Relaxed surfaces of Sr4Sb6O19 (I41/amd)

Miller indices refer to the conventional cell with roughly a = 7.4 Å, c = 31.4 Å. A slab's termination, or an adsorbate's site, needn't be the most stable one. Unless it was free, the lattice is the bulk crystal's, which may come from another functional.

A (101) slab (76 O, 24 Sb and 16 Sr atoms), relaxed in r2SCAN with the first 49 atoms held:
116
Lattice="7.396 0 0 -3.698 15.9338 0 0 0 29.4119" pbc="T T F"
O 0.436 9.167 12.027
O 3.262 9.167 12.027
O 5.547 3.275 12.136
O 1.849 3.769 12.254
O -3.323 14.319 12.422
O -0.375 14.319 12.422
Sr -0.004 5.074 12.565
Sr 3.702 5.074 12.565
O -0.393 11.645 12.636
O 4.091 11.645 12.636
Sb -1.849 13.02 12.587
Sr 1.849 13.04 12.57
O 4.073 0.959 13.037
O 7.021 0.959 13.037
O 1.849 6.832 12.985
O -1.849 9.356 13.587
Sr 1.849 2.034 13.745
Sb -0.026 10.017 13.745
Sb 3.724 10.017 13.745
Sb 5.547 2.044 13.77
O 1.849 10.813 13.935
O -0.393 3.249 14.435
O 4.091 3.249 14.435
O -1.849 13.257 14.518
O 0.436 8.483 14.894
O 3.262 8.483 14.894
O 0.436 5.735 15.01
O 3.262 5.735 15.01
Sb 1.849 7.109 14.952
O 5.547 0.96 15.386
O -0.393 10.969 15.469
O 4.091 10.969 15.469
O 1.849 3.404 15.969
Sb -1.849 12.173 16.134
Sb -0.026 4.2 16.159
Sb 3.724 4.2 16.159
Sr 1.849 12.184 16.158
O 5.547 4.861 16.316
O 1.849 7.385 16.919
O -0.375 13.258 16.867
O 4.073 13.258 16.867
Sr 1.849 1.177 17.334
Sb 5.547 1.198 17.317
O -0.393 2.573 17.267
O 4.091 2.573 17.267
Sr -0.004 9.143 17.338
Sr 3.702 9.143 17.338
O 0.375 15.832 17.481
O 3.323 15.832 17.481
O 0.492 9.931 7.532
O 3.206 9.931 7.532
O 0.447 7.234 7.739
O 3.251 7.234 7.739
Sb 1.849 8.654 7.824
O 5.547 2.949 8.222
O -0.398 12.882 8.25
O 4.096 12.882 8.25
O 5.547 6.278 8.716
Sr 1.849 13.974 8.744
O 1.849 5.05 8.811
Sb 0.039 5.909 9.059
Sb 3.659 5.909 9.059
Sb -1.849 13.774 9.088
O -3.252 15.079 9.641
O -0.446 15.079 9.641
O 1.849 9.022 9.755
Sr 0.03 10.91 9.857
Sr 3.668 10.91 9.857
Sr 1.849 2.835 10.057
Sb 5.547 2.899 10.102
O -0.358 4.324 10.115
O 4.056 4.324 10.115
O -0.361 1.631 10.303
O 4.059 1.631 10.303
O 1.849 12.228 10.338
O -1.849 12.575 10.637
O 0.396 6.817 10.713
O 3.302 6.817 10.713
O 1.849 15.232 11.135
Sb 0.003 0.008 11.354
Sb 3.695 0.008 11.354
Sb 1.849 8.007 11.415
O 1.849 0.714 11.568
O 1.849 10.454 17.713
O -1.849 10.948 17.798
O 0.402 5.039 17.866
O 3.296 5.039 17.866
O 1.849 13.5 18.36
Sb 1.849 6.159 18.576
Sb 0.009 14.22 18.563
Sb 3.689 14.22 18.563
O -1.849 14.924 18.775
O 5.547 1.691 19.242
O 0.396 7.414 19.204
O 3.302 7.414 19.204
O 1.849 2.009 19.498
O -0.355 12.609 19.633
O 4.053 12.609 19.633
Sr 0.069 3.37 19.823
Sr 3.629 3.37 19.823
O -0.375 9.886 19.779
O 4.073 9.886 19.779
Sb -1.849 11.333 19.81
Sr 1.849 11.377 19.869
O 1.849 5.134 20.189
O 0.45 15.15 20.259
O 3.248 15.15 20.259
Sb 5.547 0.549 20.822
Sb 0.011 8.333 20.861
Sb 3.687 8.333 20.861
Sr 1.849 0.294 21.083
O 1.849 9.039 21.316
O 5.547 7.824 21.418
O 4.086 1.478 21.62
O 7.009 1.478 21.62
O -1.849 11.238 21.685

A (1 1 10) slab (152 O, 48 Sb and 32 Sr atoms), relaxed in r2SCAN with the first 92 atoms held:
232
Lattice="10.4595 0 0 0 30.3969 0 0 0 25.9291" pbc="T T F"
O 0.734 8.937 11.249
O 1.35 14.255 11.173
O 4.496 24.135 11.249
O 3.88 29.454 11.173
Sr 2.618 1.294 11.253
Sb 7.827 1.284 11.277
O 9.152 2.842 11.305
O 7.11 8.863 11.292
Sr 2.612 16.493 11.253
Sb 7.863 16.482 11.277
O 6.537 18.04 11.305
O 8.579 24.062 11.292
O 9.152 15.027 11.351
O 6.537 30.226 11.351
O 1.307 3.578 11.459
O 3.922 18.777 11.459
Sb 0 10.7 11.742
Sb 5.23 25.898 11.742
O 6.537 2.622 12.025
O 9.152 17.821 12.025
O 1.307 6.372 12.134
O 3.922 21.57 12.134
O 3.922 3.359 12.179
Sb 2.597 4.917 12.207
Sr 7.848 4.907 12.231
O 3.349 12.536 12.192
O 9.725 12.462 12.236
O 1.307 18.558 12.179
Sb 2.633 20.115 12.207
Sr 7.842 20.105 12.231
O 1.881 27.734 12.192
O 5.964 27.661 12.236
O 9.109 7.144 12.311
O 6.58 22.342 12.311
Sr 5.233 14.238 12.589
Sb 10.441 14.264 12.592
Sr 10.456 29.436 12.589
Sb 5.248 29.463 12.592
O 3.965 6.158 12.896
O 1.265 21.356 12.896
O 9.152 9.945 13.033
O 6.537 25.143 13.033
O 1.307 0.851 13.075
O 4.478 0.851 13.075
O 8.596 0.851 13.075
O 6.537 6.955 13.118
Sb 7.845 8.45 13.075
O 0.752 16.049 13.075
O 3.922 16.049 13.075
O 7.093 16.049 13.075
O 9.152 22.154 13.118
Sb 7.845 23.649 13.075
O 1.265 10.743 13.255
O 3.965 25.941 13.255
Sb 5.248 2.636 13.559
Sr 10.456 2.662 13.561
Sb 10.441 17.835 13.559
Sr 5.233 17.861 13.561
O 6.58 9.756 13.839
O 9.109 24.955 13.839
O 5.964 4.438 13.915
Sb 2.633 11.983 13.944
Sr 7.842 11.994 13.919
O 9.725 19.637 13.915
Sb 2.597 27.182 13.944
Sr 7.848 27.192 13.919
O 1.881 4.364 13.959
O 3.922 10.528 14.017
O 1.307 13.541 13.972
O 3.349 19.563 13.959
O 1.307 25.727 14.017
O 3.922 28.74 13.972
O 9.152 14.278 14.125
O 6.537 29.476 14.125
Sb 5.23 6.201 14.409
Sb 0 21.399 14.409
O 3.922 13.322 14.692
O 1.307 28.52 14.692
O 6.537 1.873 14.8
O 6.537 14.059 14.845
O 9.152 17.072 14.8
O 9.152 29.257 14.845
Sr 2.618 0.408 14.898
Sb 7.827 0.418 14.873
O 4.496 7.963 14.902
O 8.579 8.037 14.858
Sr 2.612 15.606 14.898
Sb 7.863 15.616 14.873
O 0.734 23.162 14.902
O 7.11 23.235 14.858
O 3.88 2.645 14.978
O 1.35 17.843 14.978
O 6.83 2.825 6.749
O 8.859 18.023 6.749
O 4.166 10.649 7.163
O 1.064 25.847 7.163
O 9.233 0.668 7.655
O 6.456 15.866 7.655
O 8.995 10.169 7.788
O 6.695 25.367 7.788
Sb 8.094 2.19 7.876
O 3.954 4.847 7.858
O 10.376 10.125 7.876
Sb 7.595 17.389 7.876
O 1.276 20.045 7.858
O 5.314 25.323 7.876
O 5.443 13.499 8.119
O 10.246 28.698 8.119
O 9.174 3.649 8.437
Sb 5.115 11.577 8.411
O 6.515 18.848 8.437
Sb 0.114 26.776 8.411
Sr 7.934 6.131 8.499
Sr 7.756 21.33 8.499
O 1.939 13.195 8.647
O 3.291 28.393 8.647
O 1.391 4.327 8.72
O 6.693 8.273 8.671
Sr 10.094 12.406 8.715
O 3.838 19.526 8.72
O 8.997 23.472 8.671
Sr 5.595 27.604 8.715
Sb 2.694 5.88 8.776
O 3.615 7.566 8.829
Sr 2.135 9.457 8.817
Sb 2.535 21.078 8.776
O 1.615 22.765 8.829
Sr 3.095 24.655 8.817
O 6.819 11.155 9.116
Sb 5.306 15.157 9.117
O 8.871 26.353 9.116
Sb 10.383 30.355 9.117
O 1.132 7.016 9.231
O 4.098 22.214 9.231
O 0.678 1.724 9.468
O 7.119 1.785 9.483
Sb 7.917 9.417 9.527
O 4.552 16.922 9.468
O 8.571 16.984 9.483
Sb 7.772 24.615 9.527
O 9.189 7.9 9.598
O 6.5 23.099 9.598
Sr 5.177 3.696 9.671
Sr 0.052 18.894 9.671
Sb 0.067 3.651 9.926
O 3.945 11.477 9.908
Sb 5.162 18.849 9.926
O 1.285 26.676 9.908
O 6.607 5.373 10.24
O 9.082 20.571 10.24
O 9.08 10.772 10.344
O 3.962 14.437 10.319
O 6.609 25.97 10.344
O 1.268 29.635 10.319
O 9.676 5.343 10.44
O 1.227 11.419 10.409
Sb 2.579 12.885 10.392
O 6.014 20.541 10.44
O 4.002 26.618 10.409
Sb 2.651 28.084 10.392
O 3.423 5.31 10.493
O 6.608 15.125 10.519
O 1.806 20.509 10.493
O 9.081 30.323 10.519
Sr 5.227 7.312 10.694
Sr 0.003 22.511 10.694
Sb 0.029 7.158 10.886
Sb 5.201 22.357 10.886
Sb 5.2 9.774 15.251
Sb 0.029 24.972 15.251
Sr 0.008 9.707 15.36
Sr 5.221 24.905 15.36
O 9.14 1.799 15.526
O 6.55 16.997 15.526
O 1.749 11.59 15.637
O 3.481 26.789 15.637
O 3.975 5.435 15.692
O 5.993 11.519 15.671
O 1.255 20.634 15.692
O 9.696 26.718 15.671
O 1.242 2.519 15.842
Sb 2.581 4.007 15.828
O 3.987 17.718 15.842
Sb 2.649 19.205 15.828
O 9.043 11.474 15.894
O 6.646 26.673 15.894
O 6.428 6.157 16.027
O 9.262 21.355 16.027
Sb 5.238 13.283 16.294
Sb 10.451 28.482 16.294
Sr 10.285 13.333 16.424
Sr 5.405 28.531 16.424
Sb 7.805 7.48 16.518
Sb 7.884 22.678 16.518
O 7.101 0.036 16.599
O 1.374 5.448 16.58
O 6.451 8.931 16.574
O 4.467 15.133 16.563
O 8.589 15.234 16.599
O 3.856 20.646 16.58
O 9.238 24.129 16.574
O 0.763 30.331 16.563
Sr 5.727 3.567 16.681
O 8.882 5.806 16.704
Sr 9.962 18.765 16.681
O 6.807 21.005 16.704
Sr 3.034 7.532 16.878
O 4.013 9.835 16.854
Sr 2.195 22.73 16.878
O 1.217 25.033 16.854
Sb 10.353 1.695 17.05
Sb 5.337 16.893 17.05
O 1.548 9.35 17.31
O 3.682 24.548 17.31
O 3.46 3.553 17.446
Sb 2.48 11.065 17.351
O 3.823 12.502 17.443
O 1.77 18.752 17.446
Sb 2.75 26.263 17.351
O 1.407 27.701 17.443
Sr 7.577 10.932 17.611
Sr 8.112 26.13 17.611
O 6.535 13.217 17.674
O 9.155 28.415 17.674
O 8.786 8.467 17.757
O 6.903 23.665 17.757
O 9.906 3.481 17.913
Sb 10.349 5.382 17.902
O 5.783 18.68 17.913
Sb 5.341 20.58 17.902
O 1.181 12.078 18.262
O 4.049 27.277 18.262

A (103) slab (76 O, 24 Sb and 16 Sr atoms), relaxed in r2SCAN with the first 47 atoms held:
116
Lattice="7.396 0 0 -3.698 19.0601 0 0 0 29.5805" pbc="T T F"
O 4.091 0.151 12.211
O 7.003 0.151 12.211
O 5.547 2.629 12.194
O 0.436 6.519 12.243
O 3.262 6.519 12.243
O 1.849 9.039 12.235
O -0.375 12.857 12.157
O 4.073 12.857 12.157
O -1.849 15.345 12.201
O 0.436 2.215 13.71
O 3.262 2.215 13.71
O 1.849 4.739 13.704
O -0.393 8.605 13.714
O 4.091 8.605 13.714
O -1.849 11.082 13.697
O 0.375 15.008 13.698
O 3.323 15.008 13.698
O 1.849 17.493 13.738
O -1.849 17.906 14.034
Sb 1.849 3.073 14.785
Sr -0.004 6.209 14.756
Sr 3.702 6.209 14.756
Sr 1.849 9.469 14.811
Sb 5.547 9.469 14.785
Sr -1.849 15.736 14.76
Sb 1.849 15.737 14.786
Sr 0.004 18.997 14.815
Sr 3.694 18.997 14.815
O 1.849 7.3 15.537
O 5.547 7.712 15.833
O 1.849 1.406 15.866
O 0.436 3.93 15.86
O 3.262 3.93 15.86
O -0.375 10.197 15.873
O 4.073 10.197 15.873
O 1.849 14.123 15.874
O 0.393 16.601 15.857
O 3.305 16.601 15.857
O -1.849 16.166 17.336
O -3.262 18.686 17.327
O -0.436 18.686 17.327
O 5.547 3.517 17.377
O -0.393 5.995 17.36
O 4.091 5.995 17.36
O 1.849 9.86 17.37
O 0.375 12.349 17.413
O 3.323 12.349 17.413
O -0.385 12.878 7.738
O 4.083 12.878 7.738
Sr 1.849 13.757 8.636
Sb -1.849 13.472 8.802
Sr -0.019 10.444 8.863
Sr 3.717 10.444 8.863
O 1.849 11.547 9.44
O 0.386 8.284 9.838
O 3.312 8.284 9.838
O -0.446 14.505 9.826
O 4.144 14.505 9.826
O -1.849 11.841 9.882
O 1.849 18.736 9.926
O 1.849 1.405 11.27
O 0.434 3.903 11.279
O 3.264 3.903 11.279
O 1.849 14.168 11.289
O -0.37 10.353 11.411
O 4.068 10.353 11.411
O 0.357 16.643 11.375
O 3.341 16.643 11.375
O 5.547 7.82 11.458
Sr -1.849 17.888 11.628
Sb 1.849 17.92 11.603
Sb -0.01 8.396 11.691
Sb 3.708 8.396 11.691
Sb -0.009 14.749 11.744
Sb 3.708 14.749 11.744
Sb 0.015 2.064 11.845
Sb 3.683 2.064 11.845
Sb 1.849 5.205 11.82
Sr 1.849 11.617 11.78
Sb -1.849 11.578 11.869
Sb 0.013 4.09 17.71
Sb 3.685 4.09 17.71
Sb 1.849 13.627 17.707
Sb 1.849 0.975 17.847
Sb 0.005 10.437 17.796
Sb 3.693 10.437 17.796
Sr -1.849 13.556 17.79
Sb 0.047 16.822 17.757
Sb 3.651 16.822 17.757
Sr 1.849 7.303 17.916
Sb 5.547 7.285 17.953
O -0.357 8.567 18.216
O 4.055 8.567 18.216
O 0.37 14.91 18.205
O 3.328 14.91 18.205
O 1.849 17.367 18.188
O 0.408 2.268 18.27
O 3.29 2.268 18.27
O 1.849 4.741 18.298
O -1.849 11.044 18.287
O 5.547 6.492 19.637
O 0.441 10.711 19.731
O 3.257 10.711 19.731
O 1.849 13.381 19.697
O -0.334 16.944 19.718
O 4.032 16.944 19.718
O 1.849 0.461 19.849
O -1.849 13.643 20.142
Sb -1.849 17.761 20.523
Sb 1.849 11.709 20.735
Sr -1.849 11.368 20.887
Sr 0 14.636 20.88
Sr 3.698 14.636 20.88
O 0.394 12.323 21.819
O 3.304 12.323 21.819
O -1.849 16.759 22.076

A (101) slab (152 O, 48 Sb and 32 Sr atoms), relaxed in r2SCAN with the first 100 atoms held:
232
Lattice="14.792 0 0 -3.698 15.9338 0 0 0 29.7881" pbc="T T F"
O -1.849 14.923 11.899
O 5.547 14.923 11.899
O 0.436 7.45 12.403
O 3.262 7.45 12.403
O 7.832 7.45 12.403
O 10.658 7.45 12.403
O 5.547 1.559 12.512
O 12.943 1.559 12.512
O 1.849 2.052 12.63
O 9.245 2.052 12.63
O -0.375 12.602 12.799
O 4.073 12.602 12.799
O 7.021 12.602 12.799
O 11.469 12.602 12.799
Sr -0.004 3.358 12.942
Sr 3.702 3.358 12.942
Sr 7.392 3.358 12.942
Sr 11.098 3.358 12.942
Sr 1.849 11.323 12.946
Sr 9.245 11.323 12.946
O -0.393 9.928 13.012
O 4.091 9.928 13.012
O 7.003 9.928 13.012
O 11.487 9.928 13.012
Sb -1.849 11.303 12.963
Sb 5.547 11.303 12.963
O 1.849 5.115 13.361
O 9.245 5.115 13.361
O 0.375 15.176 13.413
O 3.323 15.176 13.413
O 7.771 15.176 13.413
O 10.719 15.176 13.413
O 5.547 7.64 13.963
O 12.943 7.64 13.963
Sr 1.849 0.317 14.122
Sb 5.547 0.327 14.146
Sr 9.245 0.317 14.122
Sb 12.943 0.327 14.146
Sb -0.026 8.3 14.121
Sb 3.724 8.3 14.121
Sb 7.37 8.3 14.121
Sb 11.12 8.3 14.121
O 1.849 9.096 14.311
O 9.245 9.096 14.311
O 4.091 1.532 14.811
O 7.003 1.532 14.811
O 11.487 1.532 14.811
O 14.399 1.532 14.811
O -1.849 11.54 14.894
O 5.547 11.54 14.894
Sb 1.849 5.392 15.328
Sb 9.245 5.392 15.328
O 0.436 6.766 15.27
O 3.262 6.766 15.27
O 7.832 6.766 15.27
O 10.658 6.766 15.27
O 0.436 4.018 15.386
O 3.262 4.018 15.386
O 7.832 4.018 15.386
O 10.658 4.018 15.386
O -0.393 9.252 15.845
O 4.091 9.252 15.845
O 7.003 9.252 15.845
O 11.487 9.252 15.845
O 1.849 15.178 15.762
O 9.245 15.178 15.762
O 1.849 1.688 16.345
O 9.245 1.688 16.345
Sb -0.026 2.484 16.535
Sb 3.724 2.484 16.535
Sb 7.37 2.484 16.535
Sb 11.12 2.484 16.535
Sb -1.849 10.457 16.51
Sr 1.849 10.467 16.534
Sb 5.547 10.457 16.51
Sr 9.245 10.467 16.534
O 5.547 3.144 16.693
O 12.943 3.144 16.693
O -0.375 11.542 17.243
O 4.073 11.542 17.243
O 7.021 11.542 17.243
O 11.469 11.542 17.243
O 1.849 5.669 17.295
O 9.245 5.669 17.295
O 4.091 0.856 17.644
O 7.003 0.856 17.644
O 11.487 0.856 17.644
O 14.399 0.856 17.644
Sr -0.004 7.427 17.714
Sr 3.702 7.427 17.714
Sr 7.392 7.427 17.714
Sr 11.098 7.427 17.714
Sr -1.849 15.395 17.71
Sb 1.849 15.415 17.693
Sr 5.547 15.395 17.71
Sb 9.245 15.415 17.693
O 0.375 14.116 17.857
O 3.323 14.116 17.857
O 7.771 14.116 17.857
O 10.719 14.116 17.857
O 8.179 8.28 7.76
O 11.807 12.141 7.758
O 0.57 8.226 7.853
O 10.656 5.396 8.029
O 3.324 8.155 7.971
O 0.462 5.535 8.149
O 3.254 5.47 8.086
O 7.892 5.612 8.21
Sb 1.9 6.941 8.183
Sb 9.421 6.956 8.203
O 10.962 8.055 8.182
O 5.521 1.27 8.583
O 12.935 1.286 8.587
O 11.384 11.016 8.572
O -0.428 11.12 8.638
O 4.08 11.142 8.637
O 6.995 11.184 8.591
O 5.561 4.587 9.113
O 12.955 4.578 9.15
Sr 1.872 12.206 9.118
Sr 9.171 12.285 9.114
O 1.859 3.328 9.206
O 9.249 3.324 9.207
Sb 0.051 4.19 9.441
Sb 3.677 4.185 9.431
Sb 7.452 4.217 9.434
Sb 11.071 4.165 9.429
Sb 5.535 12.036 9.441
Sb -1.788 12.121 9.436
Sr 7.457 9.208 10.049
O 6.947 13.348 10.022
O -0.412 13.409 9.992
O 4.135 13.353 10.015
O 1.84 7.307 10.126
O 9.221 7.32 10.142
Sr 0.025 9.182 10.145
O 11.523 13.256 10.052
Sr 3.668 9.201 10.238
Sr 1.855 1.125 10.416
Sr 9.244 1.121 10.417
Sb 5.554 1.203 10.445
Sb 12.95 1.189 10.445
Sr 11.074 9.14 10.399
O -0.343 2.608 10.516
O 4.063 2.627 10.525
O 7.043 2.627 10.5
O 11.453 2.613 10.53
O 1.828 10.496 10.747
O 9.258 10.521 10.716
O 7.766 15.848 10.682
O 10.735 15.822 10.659
O 0.367 15.869 10.701
O 3.334 15.856 10.683
O -1.874 10.888 10.993
O 5.563 10.854 11.017
O 0.403 5.09 11.111
O 3.305 5.106 11.087
O 7.789 5.085 11.124
O 10.691 5.113 11.07
O 1.849 13.51 11.53
O 9.245 13.511 11.525
Sb 0.011 14.238 11.719
Sb 3.701 14.226 11.71
Sb 7.39 14.224 11.714
Sb 11.094 14.218 11.721
Sb 1.85 6.289 11.769
Sb 9.231 6.284 11.771
O 9.326 8.768 18.116
O 5.504 9.278 18.128
O 10.645 3.381 18.246
O 1.812 8.746 18.153
O -1.842 9.13 18.17
O 3.28 3.315 18.255
O 0.383 3.375 18.255
O 7.755 3.36 18.266
O 1.851 11.733 18.795
O 9.26 11.755 18.783
Sb 0.022 12.515 18.947
Sb 3.7 12.497 18.947
Sb 7.411 12.512 18.942
Sb 11.084 12.522 18.946
Sb 1.861 4.47 18.952
Sb 9.166 4.518 18.99
O -1.842 13.188 19.159
O 5.55 13.2 19.159
O 3.464 5.626 19.605
O 0.649 5.939 19.637
O 10.43 5.955 19.633
O 1.844 15.898 19.625
O 9.253 15.905 19.62
O 7.614 5.753 19.751
O 7.144 8.341 19.799
O 1.851 0.314 19.864
O 9.246 0.321 19.864
O 4.117 8.207 20.014
Sb -1.842 9.562 20.045
Sr 11.023 1.703 20.138
Sb 5.614 9.593 20.097
O -0.401 10.864 20.09
O 4.128 10.877 20.14
O 11.53 10.884 20.093
O 7.015 10.95 20.134
Sr 0.061 1.671 20.162
Sr 3.633 1.672 20.176
Sr 7.467 1.684 20.184
Sr 1.875 9.609 20.293
Sr 9.271 9.636 20.278
O 1.815 3.459 20.574
O 9.266 3.458 20.577
O 3.248 13.41 20.642
O 7.859 13.445 20.63
O 10.657 13.415 20.649
O 12.904 5.813 20.727
O -0.426 8.312 20.651
O 11.529 8.331 20.661
O 0.448 13.403 20.651
Sb 3.84 6.686 21.14
Sb 7.152 7.028 21.201
Sb 1.858 14.77 21.21
Sb 9.246 14.787 21.211
Sb -0.125 6.398 21.354
Sb 11.12 6.433 21.369
Sr 5.561 14.567 21.447
Sr -1.847 14.567 21.452
O 5.537 5.93 21.699
O 5.887 8.635 21.856
O 2.322 7.249 22.034
O 8.807 7.424 21.971
O 0.384 15.672 22.007
O 3.323 15.681 22.006
O 7.786 15.703 22.011
O 10.724 15.688 22.001

A (101) slab (152 O, 48 Sb and 32 Sr atoms), relaxed in r2SCAN with the first 100 atoms held:
232
Lattice="14.792 0 0 -3.698 15.9338 0 0 0 29.7881" pbc="T T F"
O -1.849 14.923 11.899
O 5.547 14.923 11.899
O 0.436 7.45 12.403
O 3.262 7.45 12.403
O 7.832 7.45 12.403
O 10.658 7.45 12.403
O 5.547 1.559 12.512
O 12.943 1.559 12.512
O 1.849 2.052 12.63
O 9.245 2.052 12.63
O -0.375 12.602 12.799
O 4.073 12.602 12.799
O 7.021 12.602 12.799
O 11.469 12.602 12.799
Sr -0.004 3.358 12.942
Sr 3.702 3.358 12.942
Sr 7.392 3.358 12.942
Sr 11.098 3.358 12.942
Sr 1.849 11.323 12.946
Sr 9.245 11.323 12.946
O -0.393 9.928 13.012
O 4.091 9.928 13.012
O 7.003 9.928 13.012
O 11.487 9.928 13.012
Sb -1.849 11.303 12.963
Sb 5.547 11.303 12.963
O 1.849 5.115 13.361
O 9.245 5.115 13.361
O 0.375 15.176 13.413
O 3.323 15.176 13.413
O 7.771 15.176 13.413
O 10.719 15.176 13.413
O 5.547 7.64 13.963
O 12.943 7.64 13.963
Sr 1.849 0.317 14.122
Sb 5.547 0.327 14.146
Sr 9.245 0.317 14.122
Sb 12.943 0.327 14.146
Sb -0.026 8.3 14.121
Sb 3.724 8.3 14.121
Sb 7.37 8.3 14.121
Sb 11.12 8.3 14.121
O 1.849 9.096 14.311
O 9.245 9.096 14.311
O 4.091 1.532 14.811
O 7.003 1.532 14.811
O 11.487 1.532 14.811
O 14.399 1.532 14.811
O -1.849 11.54 14.894
O 5.547 11.54 14.894
Sb 1.849 5.392 15.328
Sb 9.245 5.392 15.328
O 0.436 6.766 15.27
O 3.262 6.766 15.27
O 7.832 6.766 15.27
O 10.658 6.766 15.27
O 0.436 4.018 15.386
O 3.262 4.018 15.386
O 7.832 4.018 15.386
O 10.658 4.018 15.386
O -0.393 9.252 15.845
O 4.091 9.252 15.845
O 7.003 9.252 15.845
O 11.487 9.252 15.845
O 1.849 15.178 15.762
O 9.245 15.178 15.762
O 1.849 1.688 16.345
O 9.245 1.688 16.345
Sb -0.026 2.484 16.535
Sb 3.724 2.484 16.535
Sb 7.37 2.484 16.535
Sb 11.12 2.484 16.535
Sb -1.849 10.457 16.51
Sr 1.849 10.467 16.534
Sb 5.547 10.457 16.51
Sr 9.245 10.467 16.534
O 5.547 3.144 16.693
O 12.943 3.144 16.693
O -0.375 11.542 17.243
O 4.073 11.542 17.243
O 7.021 11.542 17.243
O 11.469 11.542 17.243
O 1.849 5.669 17.295
O 9.245 5.669 17.295
O 4.091 0.856 17.644
O 7.003 0.856 17.644
O 11.487 0.856 17.644
O 14.399 0.856 17.644
Sr -0.004 7.427 17.714
Sr 3.702 7.427 17.714
Sr 7.392 7.427 17.714
Sr 11.098 7.427 17.714
Sr -1.849 15.395 17.71
Sb 1.849 15.415 17.693
Sr 5.547 15.395 17.71
Sb 9.245 15.415 17.693
O 0.375 14.116 17.857
O 3.323 14.116 17.857
O 7.771 14.116 17.857
O 10.719 14.116 17.857
O 8.151 8.275 7.773
O 11.804 12.152 7.758
O 0.573 8.229 7.853
O 10.658 5.41 8.037
O 3.333 8.156 7.98
O 3.255 5.472 8.084
O 0.464 5.54 8.15
O 7.89 5.606 8.203
Sb 1.903 6.946 8.185
Sb 9.408 6.959 8.204
O 10.931 8.079 8.167
O 5.523 1.259 8.585
O 12.936 1.27 8.588
O 11.391 11.02 8.565
O -0.429 11.122 8.637
O 4.081 11.144 8.638
O 6.994 11.185 8.591
O 5.561 4.581 9.106
O 12.956 4.572 9.137
Sr 1.868 12.207 9.117
Sr 9.173 12.288 9.112
O 1.859 3.329 9.205
O 9.251 3.326 9.205
Sb 0.052 4.193 9.439
Sb 3.676 4.187 9.43
Sb 7.452 4.216 9.433
Sb 11.07 4.17 9.429
Sb 5.535 12.039 9.444
Sb -1.787 12.123 9.438
O 6.948 13.349 10.021
O -0.412 13.411 9.992
O 4.135 13.353 10.014
O 1.839 7.307 10.128
O 9.221 7.318 10.143
Sr 0.026 9.182 10.147
Sr 7.454 9.208 10.059
O 11.521 13.256 10.053
Sr 3.669 9.199 10.248
Sr 1.855 1.125 10.418
Sr 9.245 1.121 10.419
Sr 11.072 9.137 10.398
Sb 5.554 1.202 10.452
Sb 12.95 1.187 10.452
O -0.345 2.607 10.509
O 4.064 2.624 10.518
O 7.043 2.623 10.495
O 11.455 2.611 10.522
O 1.83 10.498 10.744
O 9.26 10.522 10.71
O 7.766 15.848 10.682
O 10.736 15.823 10.659
O 0.367 15.869 10.701
O 3.335 15.855 10.682
O -1.876 10.888 10.992
O 5.563 10.856 11.016
O 0.402 5.09 11.11
O 3.306 5.106 11.086
O 7.789 5.084 11.121
O 10.693 5.112 11.072
O 1.849 13.511 11.527
O 9.245 13.511 11.523
Sb 0.011 14.238 11.721
Sb 3.701 14.226 11.713
Sb 7.391 14.224 11.716
Sb 11.094 14.218 11.723
Sb 1.85 6.289 11.772
Sb 9.231 6.284 11.775
O 1.813 8.746 18.148
O 9.327 8.769 18.11
O 5.503 9.28 18.126
O 10.642 3.38 18.243
O -1.843 9.133 18.165
O 3.278 3.314 18.253
O 0.384 3.372 18.253
O 7.756 3.359 18.263
O 1.851 11.734 18.793
O 9.261 11.757 18.779
Sb 0.023 12.514 18.948
Sb 3.701 12.495 18.949
Sb 7.412 12.512 18.942
Sb 11.084 12.522 18.947
Sb 1.859 4.471 18.954
Sb 9.163 4.521 18.994
O -1.841 13.189 19.157
O 5.549 13.202 19.158
O 3.45 5.63 19.596
O 0.636 5.929 19.631
O 10.436 5.95 19.629
O 1.843 15.899 19.624
O 9.254 15.907 19.619
O 7.625 5.754 19.749
O 7.14 8.335 19.794
O 1.851 0.314 19.863
O 9.247 0.321 19.863
O 4.134 8.197 20.021
Sb -1.842 9.563 20.042
Sr 11.023 1.705 20.139
Sb 5.617 9.591 20.102
O -0.402 10.865 20.089
O 4.128 10.877 20.137
O 11.531 10.886 20.091
O 7.018 10.951 20.127
Sr 0.062 1.672 20.165
Sr 3.633 1.673 20.177
Sr 7.468 1.686 20.186
Sr 1.879 9.599 20.297
Sr 9.268 9.634 20.278
O 1.816 3.456 20.574
O 9.265 3.453 20.576
O -0.428 8.313 20.641
O 3.248 13.411 20.642
O 7.86 13.447 20.629
O 10.658 13.417 20.649
O 12.902 5.822 20.723
O 11.528 8.335 20.653
O 0.448 13.405 20.651
Sb 3.814 6.679 21.148
Sb 7.159 7.035 21.208
Sb 1.858 14.771 21.21
Sb 9.246 14.788 21.211
Sb -0.123 6.402 21.353
Sb 11.118 6.438 21.369
Sr 5.562 14.568 21.446
Sr -1.847 14.567 21.452
O 5.538 5.95 21.704
O 8.833 7.444 21.943
O 5.916 8.674 21.865
O 2.257 7.304 21.96
O 0.384 15.673 22.006
O 3.323 15.683 22.005
O 7.786 15.705 22.01
O 10.724 15.689 22
